Relaxed structures: Im-3m Mo(100) on Cmcm TiSi2(010)

5 cells of Mo(100) on 4 of TiSi2(010), with [012] along [100]; the film is strained by +1.2% and +0.1% in the plane and −0.3% along its normal. The learned potential PET-MAD placed the film on the substrate, for up to three pairs of terminations. DFT then relaxed up to 6 Å on each side of the interface, with the rest of the substrate held and the rest of the film rigid, and the same atoms of each slab alone.

The interface (Mo40Si32Ti16), relaxed in r2SCAN+rVV10:
88
Lattice="7.0448 0 0 0 7.1268 0 0 0 38.4" pbc="T T F"
Si 3.518 0.892 7.16
Si 7.04 0.892 7.16
Si 1.759 2.679 7.176
Si 5.282 2.679 7.176
Si 3.518 4.456 7.16
Si 7.04 4.456 7.16
Si 1.759 6.242 7.176
Si 5.282 6.242 7.176
Ti 1.759 0.892 9.19
Ti 5.281 0.892 9.19
Ti 1.759 4.455 9.19
Ti 5.281 4.455 9.19
Si 3.52 2.674 9.677
Si 7.042 2.674 9.677
Si 3.52 6.238 9.677
Si 7.042 6.238 9.677
Si 0 0.89 11.294
Si 3.522 0.89 11.294
Si 0 4.454 11.294
Si 3.522 4.454 11.294
Ti 1.761 2.673 11.914
Ti 5.284 2.673 11.914
Ti 1.761 6.236 11.914
Ti 5.284 6.236 11.914
Si 1.761 0.89 13.881
Si 5.284 0.89 13.872
Si 0.006 2.68 13.915
Si 3.515 2.676 13.915
Si 1.761 4.454 13.906
Si 5.284 4.454 13.904
Si 0.007 6.233 13.914
Si 3.516 6.229 13.915
Ti 3.55 0.886 15.836
Ti 7.016 0.894 15.836
Ti 3.463 4.443 15.925
Ti 0.059 4.464 15.925
Si 5.309 2.642 16.483
Si 5.259 6.264 16.482
Si 1.78 2.508 16.669
Si 1.741 6.399 16.669
Si 5.283 4.453 17.984
Si 1.762 4.453 18.14
Si 5.285 0.889 18.179
Ti 3.614 2.64 18.55
Ti 0.022 2.756 18.556
Ti 3.501 6.152 18.551
Ti 6.952 6.262 18.55
Si 1.762 0.886 19.334
Mo 5.285 4.447 20.525
Mo 3.961 0.401 20.574
Mo 6.609 1.368 20.574
Mo 2.251 3.107 20.591
Mo 1.276 5.787 20.587
Mo 4.532 2.369 22.043
Mo 0.307 3.692 22.046
Mo 3.217 5.203 22.046
Mo 6.038 6.526 22.043
Mo 1.763 0.884 22.093
Mo 3.891 0.175 23.668
Mo 6.679 1.591 23.668
Mo 2.458 3.035 23.672
Mo 5.285 4.447 23.663
Mo 1.067 5.858 23.671
Mo 1.763 0.883 25.189
Mo 4.568 2.314 25.178
Mo 0.348 3.72 25.18
Mo 3.177 5.173 25.18
Mo 6.002 6.58 25.178
Mo 3.876 0.17 26.79
Mo 6.694 1.596 26.79
Mo 2.467 3.021 26.79
Mo 5.285 4.447 26.79
Mo 1.058 5.872 26.79
Mo 1.764 0.885 28.314
Mo 4.582 2.31 28.314
Mo 0.355 3.736 28.314
Mo 3.173 5.161 28.314
Mo 5.99 6.586 28.314
Mo 3.879 0.171 29.969
Mo 6.697 1.597 29.969
Mo 2.47 3.022 29.969
Mo 5.288 4.448 29.969
Mo 1.061 5.873 29.969
Mo 1.77 0.886 31.306
Mo 4.588 2.311 31.306
Mo 0.361 3.737 31.306
Mo 3.179 5.162 31.306
Mo 5.997 6.587 31.306

The strained slab of Im-3m Mo(100) alone (Mo40), relaxed in r2SCAN+rVV10:
40
Lattice="7.0448 0 0 0 7.1268 0 0 0 24" pbc="T T F"
Mo 3.877 0.165 6.694
Mo 6.695 1.59 6.694
Mo 2.468 3.015 6.694
Mo 5.286 4.441 6.694
Mo 1.059 5.866 6.694
Mo 1.762 0.878 8.021
Mo 4.58 2.303 8.021
Mo 0.353 3.728 8.021
Mo 3.171 5.154 8.021
Mo 5.989 6.579 8.021
Mo 3.875 0.165 9.694
Mo 6.693 1.59 9.694
Mo 2.466 3.015 9.694
Mo 5.284 4.441 9.694
Mo 1.057 5.866 9.694
Mo 1.761 0.877 11.177
Mo 4.579 2.303 11.177
Mo 0.352 3.728 11.177
Mo 3.17 5.153 11.177
Mo 5.988 6.579 11.177
Mo 3.874 0.165 12.796
Mo 6.692 1.59 12.796
Mo 2.465 3.015 12.796
Mo 5.283 4.441 12.796
Mo 1.056 5.866 12.796
Mo 1.762 0.879 14.321
Mo 4.58 2.305 14.321
Mo 0.353 3.73 14.321
Mo 3.171 5.155 14.321
Mo 5.989 6.581 14.321
Mo 3.877 0.166 15.976
Mo 6.695 1.591 15.976
Mo 2.469 3.017 15.976
Mo 5.287 4.442 15.976
Mo 1.06 5.867 15.976
Mo 1.768 0.88 17.313
Mo 4.586 2.306 17.313
Mo 0.359 3.731 17.313
Mo 3.177 5.156 17.313
Mo 5.995 6.582 17.313

The interface (Mo40Si32Ti16), relaxed in r2SCAN+rVV10:
88
Lattice="7.0448 0 0 0 7.1268 0 0 0 38.4" pbc="T T F"
Si 1.762 0.889 6.969
Si 5.284 0.889 6.969
Si 1.762 4.452 6.969
Si 5.284 4.452 6.969
Ti 0 2.671 7.559
Ti 3.522 2.671 7.559
Ti 0 6.235 7.559
Ti 3.522 6.235 7.559
Si 0.002 0.893 9.511
Si 3.524 0.893 9.511
Si 1.763 2.675 9.533
Si 5.285 2.675 9.533
Si 0.002 4.457 9.511
Si 3.524 4.457 9.511
Si 1.763 6.238 9.533
Si 5.285 6.238 9.533
Ti 1.761 0.891 11.529
Ti 5.284 0.891 11.529
Ti 1.761 4.454 11.529
Ti 5.284 4.454 11.529
Si 0 2.673 12.101
Si 3.522 2.673 12.101
Si 0 6.236 12.101
Si 3.522 6.236 12.101
Si 0 0.891 13.677
Si 3.522 0.891 13.677
Si 0 4.454 13.677
Si 3.522 4.454 13.677
Ti 1.761 6.236 14.235
Ti 1.761 2.673 14.252
Ti 5.284 2.673 14.251
Ti 5.284 6.236 14.252
Si 5.277 0.88 16.243
Si 5.289 4.465 16.243
Si 1.768 0.878 16.258
Si 0.01 2.664 16.255
Si 3.512 2.68 16.255
Si 1.753 4.467 16.258
Si 0.011 6.243 16.267
Si 3.511 6.228 16.267
Ti 3.537 0.844 18.235
Ti 0.046 0.899 18.231
Ti 3.475 4.445 18.231
Ti 7.028 4.5 18.235
Si 5.283 2.672 18.297
Si 1.76 2.672 18.725
Si 5.282 6.235 18.711
Si 1.76 6.236 19.398
Mo 2.318 1.28 20.704
Mo 5.282 2.673 20.734
Mo 1.201 4.065 20.704
Mo 3.909 5.664 20.705
Mo 6.655 6.808 20.705
Mo 4.562 0.561 22.158
Mo 0.321 1.948 22.161
Mo 3.197 3.398 22.161
Mo 6.001 4.784 22.158
Mo 1.759 6.236 22.192
Mo 2.458 1.251 23.788
Mo 5.281 2.673 23.793
Mo 1.06 4.095 23.788
Mo 3.876 5.528 23.787
Mo 6.686 6.944 23.787
Mo 4.574 0.539 25.285
Mo 0.347 1.957 25.287
Mo 3.17 3.39 25.287
Mo 5.989 4.808 25.285
Mo 1.759 6.237 25.311
Mo 2.463 1.248 26.904
Mo 5.281 2.673 26.904
Mo 1.054 4.099 26.904
Mo 3.872 5.524 26.904
Mo 6.69 6.949 26.904
Mo 4.578 0.537 28.429
Mo 0.351 1.963 28.429
Mo 3.169 3.388 28.429
Mo 5.987 4.813 28.429
Mo 1.76 6.239 28.429
Mo 2.466 1.249 30.084
Mo 5.284 2.675 30.084
Mo 1.057 4.1 30.084
Mo 3.875 5.525 30.084
Mo 6.693 6.951 30.084
Mo 4.584 0.538 31.421
Mo 0.357 1.963 31.421
Mo 3.175 3.389 31.421
Mo 5.993 4.814 31.421
Mo 1.766 6.24 31.421

The interface (Mo40Si32Ti16), relaxed in r2SCAN+rVV10:
88
Lattice="7.0448 0 0 0 7.1268 0 0 0 38.4" pbc="T T F"
Ti 3.519 0.891 7.162
Ti 7.042 0.891 7.162
Ti 3.519 4.454 7.162
Ti 7.042 4.454 7.162
Si 1.758 2.673 7.344
Si 5.28 2.673 7.344
Si 1.758 6.236 7.344
Si 5.28 6.236 7.344
Si 1.76 0.889 9.073
Si 5.283 0.889 9.073
Si 1.76 4.453 9.073
Si 5.283 4.453 9.073
Ti 0.001 2.67 9.741
Ti 3.523 2.67 9.741
Ti 0.001 6.234 9.741
Ti 3.523 6.234 9.741
Si 0 0.891 11.694
Si 3.522 0.891 11.694
Si 1.761 2.673 11.702
Si 5.284 2.673 11.702
Si 0 4.454 11.694
Si 3.522 4.454 11.694
Si 1.761 6.236 11.702
Si 5.284 6.236 11.702
Ti 1.761 0.891 13.681
Ti 5.284 0.891 13.681
Ti 1.761 4.454 13.681
Ti 5.284 4.454 13.681
Si 7.035 2.69 14.229
Si 3.539 2.689 14.289
Si 3.53 6.233 14.273
Si 7.027 6.228 14.258
Si 0.001 0.901 15.786
Si 3.536 0.88 15.84
Si 3.565 4.495 15.923
Si 6.993 4.452 15.865
Ti 1.789 2.701 16.359
Ti 1.705 6.219 16.37
Ti 5.286 2.67 16.451
Ti 5.324 6.295 16.491
Si 1.877 0.929 18.136
Si 0.072 2.564 18.328
Si 3.473 2.878 18.391
Si 1.64 4.423 18.441
Si 5.332 0.908 18.462
Si 0.206 6.347 18.521
Si 5.274 4.152 19.16
Si 3.472 6.683 19.232
Mo 5.713 6.269 20.449
Mo 3.007 4.652 20.499
Mo 1.45 0.505 20.565
Mo 4.312 1.898 20.575
Mo 0.169 3.475 20.595
Mo 6.434 1.272 22.038
Mo 5.065 4.08 22.03
Mo 0.82 5.545 22.036
Mo 3.608 6.928 22.03
Mo 2.219 2.63 22.058
Mo 2.927 4.806 23.633
Mo 5.744 6.236 23.623
Mo 1.512 0.535 23.658
Mo 4.327 1.952 23.661
Mo 0.11 3.383 23.666
Mo 6.442 1.25 25.147
Mo 5.043 4.099 25.145
Mo 0.812 5.529 25.149
Mo 3.623 6.945 25.143
Mo 2.218 2.676 25.153
Mo 1.512 0.535 26.762
Mo 4.33 1.961 26.762
Mo 0.103 3.386 26.762
Mo 2.921 4.811 26.762
Mo 5.739 6.237 26.762
Mo 6.445 1.25 28.286
Mo 2.218 2.675 28.286
Mo 5.036 4.101 28.286
Mo 0.809 5.526 28.286
Mo 3.627 6.951 28.286
Mo 1.516 0.536 29.941
Mo 4.333 1.962 29.941
Mo 0.107 3.387 29.941
Mo 2.925 4.813 29.941
Mo 5.742 6.238 29.941
Mo 6.451 1.251 31.278
Mo 2.224 2.676 31.278
Mo 5.042 4.102 31.278
Mo 0.815 5.527 31.278
Mo 3.633 6.952 31.278
